Relaxed point defects in CaAl12O19 (P63/mmc)

Each is one defect in a periodic cell, named by the atoms that it adds and removes. Nearby atoms may have rearranged, and its site needn't be the most stable one. Unless it was free, the lattice is the bulk crystal's, which may come from another functional.

N in place of one O atom (Al72Ca6NO113, charge +2, atomic moments summing to 0.7 μB), loosely relaxed in r2SCAN:
192
Lattice="8.3426 4.8166 0 0 9.6332 0 0 0 21.8186" pbc="T T T"
Al 2.77 4.828 -0.001
Al 2.761 1.625 0.605
Al 0.033 6.438 0.563
Al 5.552 6.448 0.588
O 1.272 0.769 1.144
O 5.557 8.165 1.14
O 6.894 10.388 1.102
O 8.303 12.957 1.147
O 0.003 3.212 1.213
O 2.801 3.329 1.246
O 1.488 5.571 1.152
O 4.066 5.592 1.156
O 7.015 5.566 1.153
O 2.763 8.047 1.178
O 4.275 10.454 1.189
O 5.479 3.191 1.3
Al 1.356 8.818 2.348
Al 5.728 11.208 2.256
Al 1.35 4.026 2.396
Al 4.168 4.141 2.389
Al 6.923 4.053 2.421
Al 8.331 6.446 2.385
Al 2.755 6.51 2.358
Al 4.162 8.847 2.365
Al 6.956 8.815 2.377
O 2.749 9.582 3.207
O 5.551 9.694 3.218
O 1.344 2.437 3.333
O 5.541 4.823 3.295
O 8.34 4.835 3.255
O 2.747 4.914 3.288
O 1.378 7.257 3.252
O 4.138 7.284 3.259
O 6.975 7.255 3.269
O 8.311 9.618 3.269
O 6.86 12.093 3.303
O 3.919 2.734 3.812
Al 5.567 6.473 4.171
Al 2.6 11.001 4.206
Al 8.326 11.254 4.174
N 3.23 3.099 5.013
Al 2.834 4.97 5.267
O 1.248 5.664 5.438
Ca 8.133 8.077 5.438
O 1.492 0.9 5.527
O 6.828 5.664 5.477
O 4.294 5.859 5.452
O 5.665 7.916 5.474
Ca 2.865 7.994 5.522
O 3.937 10.32 5.473
O 7.046 10.539 5.48
O 8.33 12.707 5.481
Ca 5.845 12.908 5.57
Al 0.007 9.636 5.668
Al 5.547 9.649 5.665
Al 0.021 6.399 6.76
Al 5.59 6.425 6.761
Al 2.812 11.073 6.826
O 1.422 2.416 7.586
O 0.005 4.757 7.629
O 2.806 4.785 7.574
O 5.58 4.751 7.619
O 1.444 7.214 7.639
O 0.02 9.613 7.627
O 5.567 9.621 7.628
O 4.219 12.028 7.562
O 4.174 7.234 7.66
O 7.016 7.226 7.652
O 2.787 9.521 7.698
O 6.94 12.053 7.66
Al 0.044 1.616 8.528
Al 1.405 3.994 8.49
Al 4.19 3.981 8.495
Al 2.807 6.4 8.512
Al 5.578 11.244 8.543
Al 1.409 8.765 8.576
Al 4.176 8.782 8.587
Al 6.993 8.802 8.55
Al 6.943 13.631 8.564
O 0.033 3.187 9.7
O 2.805 3.298 9.725
O 1.508 5.537 9.732
O 4.09 5.536 9.734
O 7.061 5.54 9.75
O 2.794 7.995 9.736
O 1.303 10.367 9.748
O 4.286 10.369 9.748
O 5.562 12.821 9.699
O 0.013 8.123 9.759
O 5.584 8.127 9.76
O 6.871 10.36 9.751
Al 0.023 6.397 10.292
Al 5.571 6.401 10.292
Al 2.792 11.224 10.299
Al 2.796 4.794 10.894
Al 0.01 9.624 10.918
Al 5.58 9.622 10.92
Al 0.015 3.196 11.534
Al 5.569 12.83 11.538
Al 2.791 8.009 11.559
O 0.007 1.477 12.037
O 1.505 4.056 12.027
O 4.079 4.056 12.03
O 2.791 6.283 12.033
O 1.298 8.88 12.04
O 4.284 8.88 12.038
O 6.867 8.875 12.037
O 5.575 11.11 12.037
O 7.059 13.691 12.034
O 0.013 6.408 12.084
O 5.569 6.41 12.084
O 2.79 11.227 12.086
Al 2.788 3.18 13.285
Al 1.383 5.617 13.282
Al 4.194 5.618 13.284
Al 6.941 5.618 13.292
Al 0.007 7.999 13.292
Al 5.57 7.998 13.29
Al 1.413 10.435 13.295
Al 4.162 10.436 13.291
Al 6.98 10.435 13.292
O 1.421 2.386 14.147
O 0.012 4.831 14.143
O 5.565 4.831 14.143
O 1.379 7.202 14.14
O 4.198 7.202 14.143
O 6.934 7.201 14.149
O 2.788 9.65 14.146
O 4.156 12.02 14.144
O 2.787 4.805 14.179
O 0.004 9.624 14.181
O 5.57 9.624 14.182
O 6.986 12.016 14.153
Al 0.005 3.203 15.069
Al 2.785 8.02 15.07
Al 5.565 12.837 15.071
Al 2.781 4.812 16.226
Al 5.561 9.631 16.242
O 1.268 3.938 16.348
O 4.291 3.937 16.347
O 2.78 6.56 16.347
O 1.513 8.754 16.347
O 4.047 8.755 16.349
O 7.079 8.761 16.346
Al 8.34 14.446 16.264
Ca 2.782 1.611 16.401
O 0.002 1.746 16.35
O 6.821 3.945 16.351
Ca 0.005 6.414 16.399
Ca 5.562 6.415 16.401
O 5.554 11.379 16.35
Al 5.551 3.213 17.638
Al 2.774 8.031 17.633
Al 8.338 8.027 17.634
O 6.914 7.21 18.546
O 1.402 2.398 18.569
O 4.137 2.4 18.568
O 2.774 4.815 18.587
O 5.545 4.846 18.564
O 8.326 4.819 18.568
O 1.36 7.216 18.553
O 4.18 7.219 18.566
O 5.552 9.64 18.574
O 2.768 9.666 18.563
O 8.34 9.66 18.558
O 6.967 12.03 18.557
Al 1.385 0.812 19.423
Al 2.768 3.199 19.429
Al 1.374 5.632 19.414
Al 4.171 5.634 19.424
Al 6.924 5.63 19.418
Al 5.555 8.018 19.41
Al 4.147 10.449 19.419
Al 6.96 10.445 19.411
Al 8.332 12.833 19.414
O 2.769 1.615 20.638
O 0.003 6.426 20.604
O 5.546 6.435 20.62
O 1.484 4.062 20.717
O 4.062 4.07 20.726
O 7.018 4.067 20.709
O 2.769 6.317 20.694
O 8.317 6.314 20.689
O 1.269 8.892 20.69
O 4.252 8.907 20.698
O 6.849 8.887 20.683
O 5.555 11.139 20.706
Al 5.538 3.213 21.216
Al 2.765 8.04 21.17
Al 8.332 8.028 21.194
Al 8.314 4.828 21.808
Al 5.557 9.634 21.785

N in place of one O atom (Al72Ca6NO113, charge -1), loosely relaxed in r2SCAN:
192
Lattice="8.3426 4.8166 0 0 9.6332 0 0 0 21.8186" pbc="T T T"
Al 2.767 1.615 0.626
Al 0 6.407 0.627
Al 5.575 6.431 0.626
O 2.824 3.332 1.134
O 7.035 5.522 1.134
O 1.517 5.596 1.134
O 4.08 5.568 1.136
O 0 8.134 1.135
O 5.519 8.149 1.134
O 1.308 10.34 1.134
O 4.263 10.384 1.135
O 6.827 10.414 1.134
N 0.001 3.212 1.196
O 5.562 3.211 1.179
O 2.781 8.029 1.179
Al 0.002 1.679 2.339
Al 1.328 3.979 2.339
Al 7.015 8.794 2.338
Al 4.184 3.997 2.369
Al 6.932 4.012 2.369
Al 2.773 6.442 2.37
Al 1.411 8.828 2.368
Al 4.16 8.815 2.37
Al 5.571 11.258 2.37
O 5.553 4.782 3.25
O 2.79 9.599 3.249
O 6.927 12.068 3.25
O 0 0.015 3.27
O 1.38 2.416 3.29
O 0 4.804 3.289
O 2.77 4.811 3.27
O 4.136 7.236 3.25
O 6.964 7.232 3.289
O 1.417 7.252 3.25
O 5.575 9.627 3.27
O 4.208 12.052 3.25
Al 0 6.432 4.163
Al 5.554 6.418 4.163
Al 2.789 11.235 4.163
Al 0 0.005 5.268
Al 2.777 4.815 5.27
Al 5.564 9.633 5.272
O 2.8 3.071 5.449
O 1.276 5.703 5.449
O 4.291 5.686 5.441
O 6.824 5.679 5.448
O 0.004 7.893 5.44
O 5.554 7.888 5.448
Ca 8.331 8.034 5.406
O 1.521 10.493 5.448
O 4.053 10.504 5.442
O 7.069 10.517 5.448
Ca 5.554 3.216 5.504
Ca 2.773 8.032 5.504
Al 2.781 1.607 6.734
Al 0 6.423 6.734
Al 5.562 6.423 6.734
O 0.001 0.001 7.685
O 1.37 2.421 7.655
O 0 4.794 7.655
O 2.782 4.818 7.684
O 5.56 4.787 7.653
O 1.416 7.244 7.653
O 4.144 7.24 7.652
O 6.973 7.238 7.655
O 2.783 9.604 7.654
O 5.562 9.634 7.683
O 4.2 12.056 7.654
O 6.927 12.06 7.653
Al 0.001 1.621 8.517
Al 1.378 4.008 8.517
Al 4.181 4.007 8.526
Al 6.941 4.01 8.525
Al 2.779 6.436 8.525
Al 1.402 8.827 8.526
Al 4.162 8.824 8.525
Al 6.965 8.824 8.518
Al 5.564 11.252 8.525
O 0 3.212 9.719
O 5.562 3.213 9.722
O 2.781 8.029 9.722
O 1.298 0.749 9.788
O 2.783 3.321 9.788
O 1.485 5.567 9.787
O 4.077 5.567 9.788
O 7.046 5.565 9.788
O 0 8.137 9.788
O 5.561 8.138 9.787
O 4.266 10.383 9.788
O 6.858 10.384 9.787
Al 2.781 1.607 10.304
Al 0 6.423 10.304
Al 5.562 6.424 10.304
Al 0 0.002 10.915
Al 2.78 4.818 10.915
Al 5.562 9.635 10.915
Al 0 3.212 11.524
Al 5.562 3.212 11.527
Al 2.78 8.029 11.527
O 0 1.497 12.058
O 2.781 1.606 12.116
O 1.485 4.07 12.058
O 4.075 4.07 12.059
O 7.047 4.07 12.059
O 2.78 6.313 12.059
O 0 6.423 12.116
O 5.561 6.423 12.116
O 1.294 8.887 12.059
O 4.266 8.887 12.058
O 6.857 8.887 12.058
O 5.562 11.13 12.059
Al 1.402 0.811 13.304
Al 2.78 3.198 13.304
Al 1.378 5.627 13.304
Al 4.182 5.627 13.305
Al 6.94 5.627 13.304
Al 0 8.015 13.305
Al 5.561 8.015 13.304
Al 4.159 10.444 13.304
Al 6.964 10.444 13.304
O -0.001 0.002 14.175
O 1.419 2.392 14.182
O 4.142 2.393 14.181
O 2.78 4.818 14.174
O 0 4.85 14.182
O 5.561 4.851 14.182
O 1.361 7.209 14.182
O 4.2 7.209 14.182
O 6.923 7.209 14.181
O 5.561 9.634 14.174
O 2.78 9.668 14.182
O 6.981 12.026 14.182
Al 0 3.212 15.087
Al 5.561 3.212 15.089
Al 2.781 8.029 15.089
Ca 2.783 1.607 16.332
Ca 0.006 6.414 16.331
Ca 5.575 6.424 16.333
O 1.266 3.946 16.372
O 4.296 3.941 16.375
O 6.825 3.944 16.375
O 2.778 6.568 16.375
O 8.339 6.565 16.372
O 1.516 8.758 16.375
O 4.044 8.761 16.375
O 7.074 8.761 16.372
O 5.558 11.385 16.375
Al 2.783 4.819 16.468
Al 0 9.631 16.466
Al 5.559 9.636 16.469
Al 0 3.212 17.652
Al 5.561 3.212 17.657
Al 2.78 8.028 17.657
O 1.421 2.391 18.549
O 2.787 4.822 18.52
O 0 4.853 18.55
O 6.92 7.207 18.549
O -0.001 9.626 18.52
O 5.554 9.638 18.52
O 4.14 2.396 18.563
O 5.565 4.852 18.563
O 1.363 7.206 18.563
O 4.202 7.213 18.562
O 2.777 9.668 18.563
O 6.978 12.023 18.562
Al 1.399 0.816 19.435
Al 2.774 3.198 19.436
Al 1.375 5.623 19.436
Al 4.191 5.633 19.438
Al 6.943 5.632 19.436
Al -0.001 8.004 19.438
Al 5.567 8.014 19.436
Al 4.15 10.449 19.438
Al 6.967 10.439 19.436
O 0 1.476 20.641
O 2.774 1.61 20.628
O 1.504 4.081 20.641
O 0 6.415 20.629
O 5.568 6.427 20.628
O 6.838 8.898 20.641
O 4.078 4.078 20.662
O 2.789 6.311 20.663
O 1.289 8.881 20.662
O 4.264 8.895 20.663
O 5.553 11.127 20.663
O 7.053 13.697 20.662
Al -0.001 3.212 21.227
Al 5.562 3.212 21.195
Al 2.78 8.029 21.195
Al 0 0 21.815
Al 2.782 4.818 21.815
Al 5.56 9.635 21.816
